Relaxed point defects in K2TiO3 (Pnma)

Each is one defect in a periodic cell, named by the atoms that it adds and removes. Nearby atoms may have rearranged, and its site needn't be the most stable one. Unless it was free, the lattice is the bulk crystal's, which may come from another functional.

One O vacancy (K32O47Ti16), relaxed in r2SCAN+rVV10:
95
Lattice="0 8.1784 -8.2514 0 -8.1784 -8.2514 -12.7146 0 -16.5028" pbc="T T T"
Ti -11.803 -1.169 -29.704
K -10.22 1.022 -27.417
O -8.934 1.022 -25.066
K -11.492 -2.92 -24.474
K -11.492 4.965 -24.474
K -11.398 1.022 -24.216
K -8.809 -1.034 -23.339
K -8.809 3.078 -23.339
O -11.98 -5.037 -23.218
O -11.98 7.082 -23.218
O -12.385 -1.014 -23.084
O -12.385 3.058 -23.084
O -5.988 -1.058 -22.274
Ti -11.803 -4.965 -21.453
Ti -11.902 -1.002 -21.376
Ti -11.902 3.047 -21.376
K -5.069 1.022 -21.191
O -12.084 -3.029 -21.062
O -12.164 1.022 -21.091
O -12.084 5.074 -21.062
O -10.142 -0.968 -21.008
O -10.142 3.013 -21.008
O -10.113 -5.17 -20.926
O -10.113 7.214 -20.926
K -7.59 -5.157 -20.271
K -7.629 -0.904 -20.202
K -7.629 2.948 -20.202
K -10.016 -3.044 -19.325
K -10.251 1.022 -19.263
K -10.016 5.089 -19.325
O -7.049 -3.035 -19.06
O -7.049 5.08 -19.06
O -6.596 1.022 -18.966
K -3.832 1.022 -17.898
K -3.674 -3.08 -17.798
Ti -7.205 -7.156 -17.28
Ti -7.242 -3.05 -17.3
Ti -7.154 1.022 -17.278
Ti -7.242 5.095 -17.3
O -6.946 -5.099 -17.047
O -6.961 -1.027 -16.986
O -8.929 1.022 -16.98
O -6.961 3.071 -16.986
O -6.946 7.143 -17.047
O -8.957 -3.078 -16.802
K -1.219 -1.035 -16.791
O -8.957 5.123 -16.802
O -3.755 -1.011 -16.166
K -11.455 1.022 -16.185
O -3.755 3.055 -16.166
O -3.777 -5.156 -16.133
O -5.723 -3.069 -16.063
O -5.723 5.114 -16.063
O -5.805 -7.156 -15.971
O -5.781 1.022 -15.924
Ti -5.527 -5.083 -15.738
Ti -5.482 -1.052 -15.713
Ti -5.482 3.096 -15.713
Ti -5.527 7.128 -15.738
K -8.997 -0.99 -15.194
K -8.997 3.034 -15.194
O -5.988 -5.075 -14.022
O -5.765 -1.092 -13.963
O -5.765 3.136 -13.963
K -2.479 -5.092 -13.784
K -2.644 -0.989 -13.687
K -2.644 3.034 -13.687
K -5.092 1.022 -12.827
K -5.143 -3.14 -12.669
K -5.143 5.185 -12.669
O -2.617 -7.156 -12.077
O -2.599 -3.053 -12.074
O -2.599 5.098 -12.074
K -7.59 -0.976 -12.02
O -0.575 -0.988 -11.958
O -0.575 3.033 -11.958
O -2.592 1.022 -11.934
O -0.61 -5.102 -11.806
Ti -0.889 -3.036 -11.578
Ti -0.813 1.022 -11.63
Ti -0.889 5.08 -11.578
O -6.767 1.022 -10.756
O -0.167 1.022 -9.961
O -0.612 -7.156 -9.814
O -0.688 -2.995 -9.822
O -0.688 5.039 -9.822
K -3.975 1.022 -9.67
K -3.674 -3.054 -9.547
K -1.287 -0.851 -8.692
K -1.287 2.895 -8.692
K -1.219 -5.098 -8.539
O -3.777 -0.977 -7.881
K -2.479 -1.041 -5.532
O -0.61 -1.032 -3.555
Ti -0.911 1.022 -3.309
